Relaxed structures: Ca3GaO

In Ca3GaO, a fraction x of the Ca atoms was replaced by Ba. Every composition used one cell of 10 atoms with 6 of these sites, and the atoms and the lattice relaxed.

Ca3GaO (Pm-3m), relaxed in vdW-DF3-opt1 (Quantum ESPRESSO):
{"group": "Pm-3m", "cell": {"a": 4.719}, "sites": [["Ca", "3c", 0, 0.5, 0.5], ["Ga", "1a", 0, 0, 0], ["O", "1b", 0.5, 0.5, 0.5]]}

Ca3GaO (Pm-3m), relaxed in AM05 (VASP):
{"group": "Pm-3m", "cell": {"a": 4.749}, "sites": [["Ca", "3c", 0, 0.5, 0.5], ["Ga", "1a", 0, 0, 0], ["O", "1b", 0.5, 0.5, 0.5]]}

Ca3GaO (Pm-3m), relaxed in r2SCAN+D4 (our DFT code):
{"group": "Pm-3m", "cell": {"a": 4.757}, "sites": [["Ca", "3c", 0, 0.5, 0.5], ["Ga", "1a", 0, 0, 0], ["O", "1b", 0.5, 0.5, 0.5]]}

Ca3GaO (Pm-3m), relaxed in WC (SIESTA):
{"group": "Pm-3m", "cell": {"a": 4.739}, "sites": [["Ca", "3c", 0, 0.5, 0.5], ["Ga", "1a", 0, 0, 0], ["O", "1b", 0.5, 0.5, 0.5]]}

BaCa5Ga2O2 (I4/mmm), unstable to distortion according to a learned potential, relaxed in PBEsol (our DFT code):
{"group": "I4/mmm", "cell": {"a": 6.672, "c": 10.168}, "sites": [["Ba", "2b", 0, 0, 0.5], ["Ca", "2a", 0, 0, 0], ["Ca", "8f", 0.25, 0.25, 0.25], ["Ga", "4c", 0, 0.5, 0], ["O", "4e", 0, 0, 0.2363]]}

BaCa5Ga2O2 (I4/mmm), unstable to distortion according to a learned potential, relaxed in vdW-DF3-opt1 (Quantum ESPRESSO):
{"group": "I4/mmm", "cell": {"a": 6.659, "c": 10.144}, "sites": [["Ba", "2b", 0, 0, 0.5], ["Ca", "2a", 0, 0, 0], ["Ca", "8f", 0.25, 0.25, 0.25], ["Ga", "4c", 0, 0.5, 0], ["O", "4e", 0, 0, 0.2357]]}

BaCa5Ga2O2 (I4/mmm), unstable to distortion according to a learned potential, relaxed in AM05 (VASP):
{"group": "I4/mmm", "cell": {"a": 6.695, "c": 10.205}, "sites": [["Ba", "2b", 0, 0, 0.5], ["Ca", "2a", 0, 0, 0], ["Ca", "8f", 0.25, 0.25, 0.25], ["Ga", "4c", 0, 0.5, 0], ["O", "4e", 0, 0, 0.2366]]}

BaCa5Ga2O2 (I4/mmm), unstable to distortion according to a learned potential, relaxed in r2SCAN+D4 (our DFT code):
{"group": "I4/mmm", "cell": {"a": 6.717, "c": 10.233}, "sites": [["Ba", "2b", 0, 0, 0.5], ["Ca", "2a", 0, 0, 0], ["Ca", "8f", 0.25, 0.25, 0.25], ["Ga", "4c", 0, 0.5, 0], ["O", "4e", 0, 0, 0.2362]]}

BaCa5Ga2O2 (I4/mmm), unstable to distortion according to a learned potential, relaxed in HSE06 (our DFT code):
{"group": "I4/mmm", "cell": {"a": 6.756, "c": 10.334}, "sites": [["Ba", "2b", 0, 0, 0.5], ["Ca", "2a", 0, 0, 0], ["Ca", "8f", 0.25, 0.25, 0.25], ["Ga", "4c", 0, 0.5, 0], ["O", "4e", 0, 0, 0.237]]}

Ba2CaGaO (P4/mmm), relaxed in r2SCAN (our DFT code):
{"group": "P4/mmm", "cell": {"a": 5.596, "c": 4.62}, "sites": [["Ba", "2e", 0, 0.5, 0.5], ["Ca", "1c", 0.5, 0.5, 0], ["Ga", "1a", 0, 0, 0], ["O", "1d", 0.5, 0.5, 0.5]]}

Ba2CaGaO (P4/mmm), relaxed in PBEsol (our DFT code):
{"group": "P4/mmm", "cell": {"a": 5.521, "c": 4.554}, "sites": [["Ba", "2e", 0, 0.5, 0.5], ["Ca", "1c", 0.5, 0.5, 0], ["Ga", "1a", 0, 0, 0], ["O", "1d", 0.5, 0.5, 0.5]]}

Ba2CaGaO (P4/mmm), relaxed in vdW-DF3-opt1 (Quantum ESPRESSO):
{"group": "P4/mmm", "cell": {"a": 5.523, "c": 4.552}, "sites": [["Ba", "2e", 0, 0.5, 0.5], ["Ca", "1c", 0.5, 0.5, 0], ["Ga", "1a", 0, 0, 0], ["O", "1d", 0.5, 0.5, 0.5]]}

Ba2CaGaO (P4/mmm), relaxed in AM05 (VASP):
{"group": "P4/mmm", "cell": {"a": 5.55, "c": 4.569}, "sites": [["Ba", "2e", 0, 0.5, 0.5], ["Ca", "1c", 0.5, 0.5, 0], ["Ga", "1a", 0, 0, 0], ["O", "1d", 0.5, 0.5, 0.5]]}

Ba2CaGaO (P4/mmm), relaxed in r2SCAN+D4 (our DFT code):
{"group": "P4/mmm", "cell": {"a": 5.574, "c": 4.614}, "sites": [["Ba", "2e", 0, 0.5, 0.5], ["Ca", "1c", 0.5, 0.5, 0], ["Ga", "1a", 0, 0, 0], ["O", "1d", 0.5, 0.5, 0.5]]}

Ba2CaGaO (P4/mmm), relaxed in HSE06 (our DFT code):
{"group": "P4/mmm", "cell": {"a": 5.613, "c": 4.622}, "sites": [["Ba", "2e", 0, 0.5, 0.5], ["Ca", "1c", 0.5, 0.5, 0], ["Ga", "1a", 0, 0, 0], ["O", "1d", 0.5, 0.5, 0.5]]}

Ba2CaGaO (P4/mmm), relaxed in WC (SIESTA):
{"group": "P4/mmm", "cell": {"a": 5.549, "c": 4.551}, "sites": [["Ba", "2e", 0, 0.5, 0.5], ["Ca", "1c", 0.5, 0.5, 0], ["Ga", "1a", 0, 0, 0], ["O", "1d", 0.5, 0.5, 0.5]]}

Ba5CaGa2O2 (I4/mmm), unstable to distortion according to a learned potential, relaxed in PBEsol (our DFT code):
{"group": "I4/mmm", "cell": {"a": 7.66, "c": 9.879}, "sites": [["Ba", "2a", 0, 0, 0], ["Ba", "8f", 0.25, 0.25, 0.25], ["Ca", "2b", 0, 0, 0.5], ["Ga", "4c", 0, 0.5, 0], ["O", "4e", 0, 0, 0.2669]]}

Ba5CaGa2O2 (I4/mmm), unstable to distortion according to a learned potential, relaxed in vdW-DF3-opt1 (Quantum ESPRESSO):
{"group": "I4/mmm", "cell": {"a": 7.667, "c": 9.885}, "sites": [["Ba", "2a", 0, 0, 0], ["Ba", "8f", 0.25, 0.25, 0.25], ["Ca", "2b", 0, 0, 0.5], ["Ga", "4c", 0, 0.5, 0], ["O", "4e", 0, 0, 0.2672]]}

Ba5CaGa2O2 (I4/mmm), unstable to distortion according to a learned potential, relaxed in AM05 (VASP):
{"group": "I4/mmm", "cell": {"a": 7.71, "c": 9.893}, "sites": [["Ba", "2a", 0, 0, 0], ["Ba", "8f", 0.25, 0.25, 0.25], ["Ca", "2b", 0, 0, 0.5], ["Ga", "4c", 0, 0.5, 0], ["O", "4e", 0, 0, 0.2665]]}

Ba5CaGa2O2 (I4/mmm), unstable to distortion according to a learned potential, relaxed in r2SCAN+D4 (our DFT code):
{"group": "I4/mmm", "cell": {"a": 7.755, "c": 9.982}, "sites": [["Ba", "2a", 0, 0, 0], ["Ba", "8f", 0.25, 0.25, 0.25], ["Ca", "2b", 0, 0, 0.5], ["Ga", "4c", 0, 0.5, 0], ["O", "4e", 0, 0, 0.2671]]}

Ba5CaGa2O2 (I4/mmm), unstable to distortion according to a learned potential, relaxed in HSE06 (our DFT code):
{"group": "I4/mmm", "cell": {"a": 7.875, "c": 9.874}, "sites": [["Ba", "2a", 0, 0, 0], ["Ba", "8f", 0.25, 0.25, 0.25], ["Ca", "2b", 0, 0, 0.5], ["Ga", "4c", 0, 0.5, 0], ["O", "4e", 0, 0, 0.2657]]}

Ba3GaO (Pm-3m), relaxed in vdW-DF3-opt1 (Quantum ESPRESSO):
{"group": "Pm-3m", "cell": {"a": 5.351}, "sites": [["Ba", "3c", 0, 0.5, 0.5], ["Ga", "1a", 0, 0, 0], ["O", "1b", 0.5, 0.5, 0.5]]}

Ba3GaO (Pm-3m), relaxed in AM05 (VASP):
{"group": "Pm-3m", "cell": {"a": 5.37}, "sites": [["Ba", "3c", 0, 0.5, 0.5], ["Ga", "1a", 0, 0, 0], ["O", "1b", 0.5, 0.5, 0.5]]}

Ba3GaO (Pm-3m), relaxed in r2SCAN+D4 (our DFT code):
{"group": "Pm-3m", "cell": {"a": 5.411}, "sites": [["Ba", "3c", 0, 0.5, 0.5], ["Ga", "1a", 0, 0, 0], ["O", "1b", 0.5, 0.5, 0.5]]}

Ba3GaO (Pm-3m), relaxed in WC (SIESTA):
{"group": "Pm-3m", "cell": {"a": 5.369}, "sites": [["Ba", "3c", 0, 0.5, 0.5], ["Ga", "1a", 0, 0, 0], ["O", "1b", 0.5, 0.5, 0.5]]}
